Relaxed structures: La2AgP2O

In La2AgP2O, one Ag atom in 6 was replaced by Cd or Hg. All runs used one cell of 36 atoms, in which the atoms and the lattice relaxed.

La2AgP2O (C2/m), relaxed in r2SCAN+SOC:
{"group": "C2/m", "cell": {"a": 15.311, "b": 4.339, "c": 10.156, "beta": 131.03}, "sites": [["Ag", "4i", 0.0892, 0.5, 0.8777], ["La", "4i", 0.1339, 0, 0.3118], ["La", "4i", 0.1726, 0, 0.7307], ["O", "4i", 0.222, 0.5, 0.3714], ["P", "4i", 0.046, 0.5, 0.45], ["P", "4i", 0.1516, 0, 0.031]]}

Cd substituting for Ag in La2AgP2O (C2/m), 1 in 6, relaxed in r2SCAN:
36
Lattice="7.6148 6.5181 -0.1164 -7.6148 6.5181 0.1164 0.9577 -6.5181 7.7067" pbc="T T T"
P 2.118 4.345 0.208
P 2.118 8.691 0.208
P -5.353 6.518 0.375
Ag 5.365 4.36 0.861
Cd -2.48 6.518 0.916
Ag -2.25 2.158 0.978
La 3.175 2.239 2.117
La 3.196 6.518 2.061
La -4.44 4.28 2.233
La -0.011 0 2.39
La -0.041 4.34 2.393
La -0.041 8.697 2.393
O 0.876 6.518 2.84
O 0.898 2.186 2.855
O -6.716 4.332 2.971
P 5.291 4.337 3.381
P -2.323 2.181 3.498
P -2.335 6.518 3.508
P 3.238 0 4.213
P 3.256 4.37 4.231
P -4.359 2.148 4.347
O 7.659 2.168 4.724
O 0.048 0 4.822
O 0.044 4.35 4.841
La 1.008 -2.18 5.296
La 1.008 2.18 5.296
La 1.009 6.518 5.271
La 5.375 2.171 5.53
La -2.249 0 5.551
La -2.24 4.348 5.646
Ag 3.161 0 6.74
Ag 3.186 4.354 6.761
Ag -4.429 2.164 6.878
P 6.565 0 7.383
P -1.043 -2.193 7.501
P -1.043 2.193 7.501

Cd substituting for Ag in La2AgP2O (C2/m), 1 in 6, relaxed in PBEsol:
36
Lattice="7.4328 6.4682 -0.2111 -7.4328 6.4682 0.2111 0.8377 -6.4682 7.6267" pbc="T T T"
P 2.102 4.31 0.192
P 2.102 8.627 0.192
P -5.269 6.468 0.432
Ag 5.078 4.321 0.78
Cd -2.473 6.468 0.939
Ag -2.355 2.147 0.991
La 3.076 6.468 2.046
La 3.064 2.197 2.084
La -4.369 4.271 2.295
La -0.089 0 2.359
La -0.085 4.297 2.368
La -0.085 8.64 2.368
O 0.824 2.159 2.821
O 0.799 6.468 2.807
O -6.609 4.31 3.032
P 5.133 4.307 3.269
P -2.3 2.161 3.48
P -2.293 6.468 3.505
P 3.108 0 4.146
P 3.112 4.327 4.159
P -4.321 2.141 4.37
O 7.436 2.158 4.59
O 0.003 0 4.786
O 0.004 4.31 4.801
La 0.942 -2.156 5.25
La 0.942 2.156 5.25
La 0.933 6.468 5.232
La 5.187 2.159 5.376
La -2.256 0 5.515
La -2.246 4.309 5.588
Ag 3.128 0 6.642
Ag 3.126 4.317 6.655
Ag -4.307 2.151 6.866
P 6.281 0 7.225
P -1.123 -2.177 7.435
P -1.123 2.177 7.435

Cd substituting for Ag in La2AgP2O (C2/m), 1 in 6, relaxed in r2SCAN+SOC:
36
Lattice="7.6158 6.5165 -0.115 -7.6158 6.5165 0.115 0.9593 -6.5165 7.7052" pbc="T T T"
P 2.118 4.344 0.208
P 2.118 8.689 0.208
P -5.353 6.517 0.373
Ag 5.367 4.359 0.863
Cd -2.48 6.517 0.916
Ag -2.249 2.158 0.978
La 3.176 2.238 2.117
La 3.197 6.517 2.061
La -4.44 4.279 2.232
La -0.01 0 2.39
La -0.041 4.339 2.392
La -0.041 8.694 2.392
O 0.877 6.517 2.84
O 0.899 2.186 2.854
O -6.716 4.331 2.969
P 5.293 4.336 3.382
P -2.323 2.181 3.497
P -2.335 6.517 3.506
P 3.239 0 4.213
P 3.257 4.369 4.231
P -4.359 2.148 4.346
O 7.66 2.168 4.725
O 0.048 0 4.821
O 0.044 4.349 4.84
La 1.009 -2.179 5.295
La 1.009 2.179 5.295
La 1.01 6.517 5.271
La -2.249 0 5.549
La 5.377 2.17 5.53
La -2.239 4.347 5.645
Ag 3.161 0 6.739
Ag 3.187 4.353 6.76
Ag -4.429 2.164 6.875
P 6.567 0 7.384
P -1.042 -2.193 7.5
P -1.042 2.193 7.5

Hg substituting for Ag in La2AgP2O (C2/m), 1 in 6, relaxed in r2SCAN:
36
Lattice="7.6364 6.5102 -0.0665 -7.6364 6.5102 0.0665 1.0112 -6.5102 7.702" pbc="T T T"
P 2.124 4.336 0.22
P 2.124 8.684 0.22
P -5.453 6.51 0.305
Ag 5.417 4.354 0.898
Hg -2.289 6.51 0.91
Ag -2.219 2.156 0.965
La 3.215 2.201 2.098
La 3.22 6.51 2.073
La -4.421 4.31 2.164
La -0.013 0 2.389
La -0.009 4.328 2.408
La -0.009 8.692 2.408
O 0.934 2.17 2.856
O -6.703 4.34 2.923
O 0.907 6.51 2.854
P 5.333 4.335 3.414
P -2.303 2.175 3.48
P -2.287 6.51 3.526
P 3.289 0 4.225
P 3.285 4.352 4.231
P -4.352 2.158 4.298
O 0.07 0 4.827
O 7.709 2.178 4.775
O 0.073 4.333 4.841
La 1.049 -2.167 5.284
La 1.049 2.167 5.284
La 1.03 6.51 5.284
La -2.24 0 5.561
La 5.411 2.173 5.562
La -2.225 4.337 5.628
Ag 3.194 0 6.758
Ag -4.452 2.165 6.829
Ag 3.185 4.345 6.763
P 6.587 0 7.415
P -1.014 -2.203 7.479
P -1.014 2.203 7.479

Hg substituting for Ag in La2AgP2O (C2/m), 1 in 6, relaxed in PBEsol:
36
Lattice="7.4554 6.4602 -0.1627 -7.4554 6.4602 0.1627 0.8894 -6.4602 7.6207" pbc="T T T"
P 2.117 4.3 0.204
P 2.117 8.62 0.204
P -5.318 6.46 0.377
Ag 5.134 4.316 0.816
Hg -2.341 6.46 0.938
Ag -2.321 2.144 0.979
La 3.107 2.175 2.075
La 3.106 6.46 2.056
La -4.349 4.286 2.238
La -0.08 0 2.352
La -0.057 4.288 2.368
La -0.057 8.633 2.368
O 0.857 2.146 2.815
O 0.828 6.46 2.812
O -6.599 4.314 2.978
P 5.169 4.307 3.302
P -2.286 2.153 3.465
P -2.258 6.46 3.519
P 3.151 0 4.161
P 3.138 4.315 4.165
P -4.318 2.145 4.328
O 7.481 2.165 4.632
O 0.02 0 4.782
O 0.026 4.295 4.795
La 0.979 -2.145 5.233
La 0.979 2.145 5.233
La 0.95 6.46 5.23
La 5.222 2.166 5.411
La -2.246 0 5.523
La -2.233 4.294 5.573
Ag 3.155 0 6.658
Ag 3.106 4.311 6.663
Ag -4.349 2.149 6.826
P 6.321 0 7.256
P -1.069 -2.187 7.418
P -1.069 2.187 7.418

Hg substituting for Ag in La2AgP2O (C2/m), 1 in 6, relaxed in r2SCAN+SOC:
36
Lattice="7.6402 6.5054 -0.0619 -7.6402 6.5054 0.0619 1.0163 -6.5054 7.6983" pbc="T T T"
P 2.127 4.333 0.221
P 2.127 8.678 0.221
P -5.462 6.505 0.299
Ag 5.424 4.348 0.9
Hg -2.284 6.505 0.912
Ag -2.217 2.158 0.962
La 3.219 2.196 2.096
La 3.225 6.505 2.073
La -4.421 4.309 2.157
La -0.015 0 2.388
La -0.007 4.326 2.406
La -0.007 8.685 2.406
O 0.936 2.167 2.855
O -6.704 4.338 2.917
O 0.912 6.505 2.854
P 5.338 4.332 3.415
P -2.302 2.173 3.477
P -2.285 6.505 3.517
P 3.295 0 4.224
P 3.288 4.347 4.23
P -4.352 2.158 4.292
O 0.072 0 4.825
O 7.715 2.177 4.778
O 0.075 4.329 4.84
La 1.053 -2.164 5.282
La 1.053 2.164 5.282
La 1.034 6.505 5.284
La -2.239 0 5.562
La 5.417 2.173 5.562
La -2.223 4.333 5.624
Ag 3.198 0 6.756
Ag -4.453 2.164 6.822
Ag 3.187 4.342 6.76
P 6.591 0 7.416
P -1.012 -2.194 7.478
P -1.012 2.194 7.478
